Relaxed structures from a DFT study of these cases:
- tricarbonyl(trimethylenemethane)ruthenium adsorbed on a full inhibitor layer of (dimethylamino)dimethyl(octyl)silane (bound by SiMe2(nOct)(NMe2) + H* → SiC10H23* + C2H7N; 0.7 per nm²) on methylated amorphous SiO2 (a model of SiOCH), with 2.8 Si-CH3 and 1.4 OH per nm²
- the reaction Ru(tmm)(CO)3 → Ru(tmm)(CO)2* + CO (Ru(tmm)(CO)3 = tricarbonyl(trimethylenemethane)ruthenium) at a full inhibitor layer of (dimethylamino)dimethyl(octyl)silane (bound by SiMe2(nOct)(NMe2) + H* → SiC10H23* + C2H7N; 0.7 per nm²) on methylated amorphous SiO2 (a model of SiOCH), with 2.8 Si-CH3 and 1.4 OH per nm²
- the reaction O-H* + Ru(tmm)(CO)3 → O-Ru(CO)3(tmm·H)* (Ru(tmm)(CO)3 = tricarbonyl(trimethylenemethane)ruthenium) at a full inhibitor layer of (dimethylamino)dimethyl(octyl)silane (bound by SiMe2(nOct)(NMe2) + H* → SiC10H23* + C2H7N; 0.7 per nm²) on methylated amorphous SiO2 (a model of SiOCH), with 2.8 Si-CH3 and 1.4 OH per nm²

They can include metastable forms and reference structures, such as a clean host or a free molecule. Learned potentials proposed many of the starting structures, and made any amorphous part.

A slab (C14H42O56Si30), relaxed in r2SCAN+rVV10 with the first 34 atoms held:
142
Lattice="12.0481 0 0 -0.1842 12.0409 0 0 0 27.5" pbc="T T F"
H 6.495 8.504 6
H 1.397 2.37 6.221
H 5.891 4.253 6.189
H 11.44 11.547 6.235
O 0.269 11.591 6.618
O 0.771 2.226 6.933
O 8.161 3.645 7.092
H 10.633 4.226 7.212
Si 6.606 3.958 7.436
Si 6.571 8.685 7.449
Si 0.771 0.764 7.654
O 7.192 10.182 7.743
H 2.94 4.14 7.884
Si 9.444 3.98 8.027
O 5.941 2.668 8.148
O 7.549 7.546 8.092
O 5.076 8.57 8.086
O 2.237 0.405 8.21
O 6.488 5.182 8.481
O 9.145 0.083 8.704
O 11.695 0.874 8.784
O 9.067 5.368 8.81
O 3.884 10.753 8.875
O 9.703 2.679 8.951
Si 7.654 6.183 8.968
Si 7.948 10.878 9
Si 3.326 0.06 9.347
Si 10.2 1.178 9.301
Si 4.285 9.267 9.312
O 8.806 9.659 9.647
O 2.968 8.441 9.835
O 6.863 11.426 10.101
O 5.329 9.28 10.562
O 2.308 11.819 10.685
Si 3.017 4.299 9.334
O 3.011 5.893 9.476
O 4.473 1.164 9.663
Si 5.37 2.514 9.672
O 4.387 3.746 9.99
O 1.806 3.602 10.16
O 7.293 6.47 10.511
Si 2.851 7.026 10.586
O 6.537 2.625 10.818
O 10.327 1.083 10.902
Si 9.207 9.473 11.208
O 1.414 6.796 11.307
O 11.729 3.256 11.549
O 10.695 9.999 11.457
O 4.136 7.038 11.589
Si 1.299 3.317 11.675
O 9.016 7.96 11.716
Si 7.1 11.464 11.715
Si 10.473 2.321 11.934
O 9.049 3.15 11.874
Si 7.666 7.092 11.946
Si 4.969 8.407 11.921
Si 7.586 2.408 12.042
Si 2 0.296 12.129
O 7.941 0.843 12.061
O 8.186 10.349 12.092
O 1.967 1.93 12.221
O 0.308 11.834 12.316
O 6.409 7.973 12.519
O 1.681 4.574 12.658
O 5.873 11.268 12.749
Si 1.161 6.124 12.768
Si 11.444 10.59 12.758
O 3.978 9.255 12.874
O 7.982 5.95 13.017
O 0.314 9.358 13.258
O 2.723 11.618 13.262
O 10.771 1.795 13.418
O 11.697 6.139 13.362
O 7.098 2.747 13.553
H 9.231 3.901 13.727
O 1.934 7.164 13.768
O 10.39 11.205 13.841
Si 3.353 10.289 13.958
Si 1.142 8.486 14.347
Si 5.97 11.249 14.416
Si 10.344 0.656 14.49
O 9.199 4.302 14.606
Si 8.497 5.779 14.553
H 7.028 9.098 14.735
H 8.266 10.347 14.705
O 8.8 0.977 14.838
O 6.246 0.725 14.949
Si 7.414 1.847 14.917
Si 11.27 6.524 14.925
O 9.681 6.853 14.913
O 2.274 9.5 14.894
O 4.523 10.741 14.947
C 7.264 10.114 15.055
H 6.249 5.408 15.444
O 0.041 7.891 15.371
H 1.314 2.567 15.723
C 7.105 6.027 15.718
H 6.782 7.07 15.691
O 11.257 0.756 15.782
H 11.36 4.229 15.805
H 0.807 5.132 16.122
C 11.766 5.197 16.094
H 7.253 10.139 16.147
H 2.825 4.347 16.176
H 2.459 1.417 16.374
H 3.892 6.517 16.449
C 7.31 2.759 16.506
C 1.597 2.04 16.644
H 6.404 3.362 16.565
H 4.86 8.807 16.588
H 8.174 3.392 16.687
H 7.384 5.798 16.747
H 1.122 10.819 16.922
Si 0.147 0.951 17.121
H 11.427 5.434 17.105
H 4.031 3.611 17.203
C 3.04 4.08 17.219
H 7.256 2.004 17.295
C 4.042 6.399 17.531
C 1.995 3.075 17.701
H 5.068 6.035 17.654
C 4.913 8.776 17.681
C 0.515 11.309 17.687
H 5.414 10.89 17.843
H 5.925 8.433 17.931
H 11.712 10.659 17.906
H 1.104 3.633 18.008
H 2.887 8.145 18.015
H 3.694 10.542 17.95
H 10.753 2.735 18.058
C 3.068 5.354 18.056
H 2.058 5.784 18.072
C 3.9 7.762 18.194
C 4.684 10.176 18.23
C 11.117 1.765 18.406
H 10.246 1.139 18.617
H 2.358 2.576 18.608
H 1.121 11.383 18.594
H 3.308 5.112 19.098
H 11.649 1.926 19.346
H 3.999 7.659 19.282
H 4.75 10.188 19.321

A slab (C21H48O59RuSi30), relaxed in r2SCAN+rVV10 with the first 34 atoms held:
159
Lattice="12.0481 0 0 -0.1842 12.0409 0 0 0 30" pbc="T T F"
H 6.495 8.504 6
H 1.397 2.37 6.221
H 5.891 4.253 6.189
H 11.44 11.547 6.236
O 0.269 11.591 6.618
O 0.771 2.226 6.933
O 8.161 3.645 7.092
H 10.633 4.226 7.212
Si 6.606 3.958 7.436
Si 6.571 8.685 7.449
Si 0.771 0.764 7.654
O 7.192 10.182 7.744
H 2.94 4.14 7.884
Si 9.444 3.98 8.027
O 5.941 2.668 8.148
O 7.549 7.546 8.092
O 5.076 8.57 8.086
O 2.237 0.405 8.21
O 6.488 5.182 8.481
O 9.145 0.083 8.704
O 11.695 0.874 8.784
O 9.067 5.368 8.81
O 3.884 10.753 8.875
O 9.703 2.679 8.951
Si 7.654 6.183 8.968
Si 7.948 10.878 9.001
Si 3.326 0.06 9.346
Si 10.2 1.178 9.301
Si 4.285 9.267 9.312
O 8.806 9.659 9.647
O 2.968 8.441 9.835
O 6.863 11.426 10.101
O 5.329 9.28 10.562
O 2.308 11.819 10.685
Si 3.02 4.294 9.329
O 3.053 5.891 9.441
O 4.477 1.157 9.66
Si 5.369 2.507 9.666
O 4.379 3.73 9.997
O 1.794 3.619 10.154
O 7.308 6.464 10.517
Si 2.873 7.014 10.555
O 6.55 2.617 10.789
O 10.32 1.081 10.908
O 1.417 6.781 11.228
Si 9.198 9.482 11.215
O 10.665 10.054 11.49
O 11.721 3.238 11.558
O 4.145 7.023 11.572
Si 1.291 3.315 11.667
O 9.022 7.966 11.721
Si 7.081 11.455 11.716
O 9.039 3.136 11.892
Si 4.97 8.397 11.916
Si 10.465 2.309 11.956
Si 7.57 2.402 12.032
Si 7.676 7.09 11.953
Si 2.005 0.295 12.135
O 7.917 0.834 12.079
O 8.162 10.338 12.098
O 1.97 1.931 12.208
O 0.316 11.833 12.359
O 6.409 7.963 12.518
O 1.657 4.586 12.64
Si 1.141 6.138 12.689
O 5.847 11.237 12.734
Si 11.397 10.634 12.809
O 3.96 9.238 12.852
O 8 5.958 13.035
O 11.658 6.211 13.228
O 0.201 9.359 13.326
O 2.748 11.62 13.254
O 10.755 1.814 13.457
O 7.029 2.77 13.512
H 9.167 3.841 13.749
O 1.901 7.183 13.692
Si 3.352 10.276 13.942
O 10.358 11.269 13.894
Si 1.123 8.483 14.319
Si 5.952 11.231 14.4
Si 10.28 0.712 14.558
O 9.14 4.245 14.628
Si 8.49 5.745 14.574
H 7.074 9.119 14.717
H 8.275 10.405 14.743
Si 11.317 6.418 14.838
O 2.246 9.498 14.85
O 6.185 0.719 14.888
O 8.731 1.069 14.859
Si 7.308 1.883 14.892
O 9.737 6.746 14.946
O 4.528 10.679 14.945
C 7.27 10.137 15.058
H 11.737 4.063 15.29
O 0.064 7.799 15.368
H 6.211 5.559 15.469
H 1.092 5.085 15.648
C 0.003 5.004 15.74
C 7.123 6.088 15.746
H 6.909 7.159 15.721
O 11.127 0.787 15.907
H 7.223 10.149 16.151
H 1.356 2.728 16.262
C 7.002 2.819 16.433
H 6.026 3.303 16.367
H 9.47 8.893 16.637
H 7.751 3.56 16.682
C 4.327 7.978 16.725
H 10.039 3.487 16.781
H 11.815 4.994 16.801
H 7.374 5.832 16.777
H 1.839 1.17 16.886
C 1.267 2.072 17.134
H 6.943 2.093 17.248
Si 11.536 1.546 17.331
H 3.21 4.072 17.32
H 9.751 6.55 17.387
C 10 9.225 17.523
Ru 0.003 8.287 17.633
O 4.654 8.583 17.618
C 1.144 9.786 17.563
H 3.917 2.508 17.692
C 10.32 2.924 17.669
H 9.976 10.284 17.737
O 1.864 10.679 17.665
H 9.413 2.494 18.099
C 3.282 3.304 18.101
H 4.956 5.419 18.199
C 10.342 6.925 18.213
C 1.382 7.152 18.195
C 1.886 2.748 18.362
H 10.725 3.621 18.408
H 5.963 4.047 18.62
O 2.196 6.462 18.634
C 10.211 8.296 18.58
H 1.25 3.574 18.707
H 11.825 11.571 18.733
C 11.363 0.403 18.787
H 10.33 0.074 18.923
C 5.189 4.717 19.011
H 10.596 6.208 18.985
H 6.842 6.924 18.998
H 1.931 2.033 19.191
C 3.936 3.914 19.338
H 7.79 5.533 19.486
C 11.194 8.711 19.556
H 11.639 0.963 19.686
H 3.215 4.569 19.836
C 7.037 6.249 19.84
H 11.23 9.753 19.845
H 4.181 3.121 20.054
C 5.757 5.499 20.188
H 11.465 8.007 20.335
H 5.004 6.211 20.545
H 8.514 7.573 20.734
H 5.953 4.816 21.024
C 7.599 7.046 21.009
H 6.876 7.789 21.355
H 7.828 6.392 21.855

A slab (C20H48O58RuSi30), relaxed in r2SCAN+rVV10 with the first 34 atoms held:
157
Lattice="12.0481 0 0 -0.1842 12.0409 0 0 0 30" pbc="T T F"
H 6.495 8.504 6
H 1.397 2.37 6.221
H 5.891 4.253 6.189
H 11.44 11.547 6.236
O 0.269 11.591 6.618
O 0.771 2.226 6.933
O 8.161 3.645 7.092
H 10.633 4.226 7.212
Si 6.606 3.958 7.436
Si 6.571 8.685 7.449
Si 0.771 0.764 7.654
O 7.192 10.182 7.744
H 2.94 4.14 7.884
Si 9.444 3.98 8.027
O 5.941 2.668 8.148
O 7.549 7.546 8.092
O 5.076 8.57 8.086
O 2.237 0.405 8.21
O 6.488 5.182 8.481
O 9.145 0.083 8.704
O 11.695 0.874 8.784
O 9.067 5.368 8.81
O 3.884 10.753 8.875
O 9.703 2.679 8.951
Si 7.654 6.183 8.968
Si 7.948 10.878 9.001
Si 3.326 0.06 9.346
Si 10.2 1.178 9.301
Si 4.285 9.267 9.312
O 8.806 9.659 9.647
O 2.968 8.441 9.835
O 6.863 11.426 10.101
O 5.329 9.28 10.562
O 2.308 11.819 10.685
Si 3.02 4.293 9.329
O 3.05 5.89 9.442
O 4.477 1.157 9.66
Si 5.368 2.508 9.666
O 4.379 3.731 9.997
O 1.795 3.616 10.153
O 7.308 6.462 10.517
Si 2.871 7.014 10.555
O 6.549 2.618 10.789
O 10.317 1.08 10.908
O 1.414 6.783 11.227
Si 9.198 9.482 11.215
O 10.665 10.051 11.494
O 11.72 3.237 11.553
O 4.144 7.022 11.572
Si 1.29 3.312 11.665
O 9.02 7.966 11.721
Si 7.081 11.456 11.715
O 9.037 3.137 11.891
Si 4.969 8.397 11.914
Si 10.462 2.31 11.954
Si 7.569 2.402 12.032
Si 7.675 7.09 11.954
Si 2.004 0.292 12.136
O 7.915 0.835 12.08
O 8.162 10.339 12.098
O 1.97 1.93 12.209
O 0.312 11.836 12.355
O 6.407 7.962 12.518
O 1.65 4.585 12.638
Si 1.133 6.137 12.685
O 5.846 11.235 12.731
Si 11.396 10.637 12.811
O 3.96 9.235 12.852
O 7.997 5.96 13.039
O 11.649 6.215 13.222
O 0.205 9.367 13.332
O 2.74 11.611 13.257
O 10.755 1.818 13.456
O 7.026 2.772 13.511
O 1.895 7.178 13.691
H 9.158 3.844 13.755
Si 3.353 10.27 13.947
O 10.358 11.274 13.896
Si 1.121 8.48 14.32
Si 5.953 11.23 14.398
Si 10.279 0.719 14.559
O 9.127 4.246 14.635
Si 8.48 5.748 14.58
H 7.093 9.124 14.706
H 8.281 10.42 14.742
Si 11.31 6.415 14.834
O 6.185 0.719 14.883
O 8.731 1.076 14.86
Si 7.305 1.885 14.891
O 2.256 9.48 14.855
O 4.53 10.677 14.944
O 9.731 6.743 14.953
C 7.278 10.142 15.053
H 11.727 4.055 15.271
O 0.059 7.795 15.365
H 6.218 5.513 15.493
H 1.088 5.071 15.621
C 0 4.994 15.723
H 6.853 7.146 15.707
C 7.11 6.085 15.752
O 11.128 0.798 15.907
H 7.228 10.148 16.145
H 1.349 2.739 16.294
C 6.992 2.811 16.435
H 6.004 3.273 16.379
H 7.725 3.567 16.687
H 9.454 8.832 16.707
H 10.026 3.494 16.782
H 11.822 4.979 16.786
H 7.375 5.858 16.786
H 1.826 1.181 16.923
C 1.25 2.082 17.165
H 6.952 2.08 17.246
Si 11.518 1.551 17.339
H 3.223 4.064 17.39
H 9.795 6.49 17.43
Ru 0.025 8.268 17.634
C 10.002 9.166 17.582
C 1.13 9.791 17.55
O 1.827 10.703 17.647
C 10.301 2.929 17.671
H 3.889 2.481 17.759
H 9.966 10.222 17.807
H 9.39 2.502 18.097
C 1.455 7.169 18.147
C 3.265 3.288 18.165
C 10.4 6.868 18.245
C 1.854 2.758 18.4
H 10.704 3.624 18.412
H 5.023 5.373 18.364
O 2.306 6.506 18.553
C 10.258 8.233 18.626
H 1.223 3.595 18.727
H 5.93 3.902 18.662
H 11.787 11.567 18.735
C 11.325 0.398 18.785
H 10.29 0.069 18.9
H 10.687 6.147 19.001
C 5.218 4.599 19.117
H 1.871 2.047 19.234
H 6.967 6.736 19.24
C 3.916 3.867 19.416
H 7.862 5.255 19.516
C 11.257 8.659 19.58
H 11.585 0.952 19.693
H 3.219 4.559 19.898
H 11.279 9.701 19.876
C 7.171 5.963 19.991
H 4.103 3.061 20.137
C 5.871 5.243 20.332
H 11.562 7.957 20.347
H 5.172 5.953 20.79
H 8.758 7.117 20.929
H 6.07 4.477 21.092
C 7.841 6.594 21.203
H 7.176 7.317 21.683
H 8.094 5.837 21.949
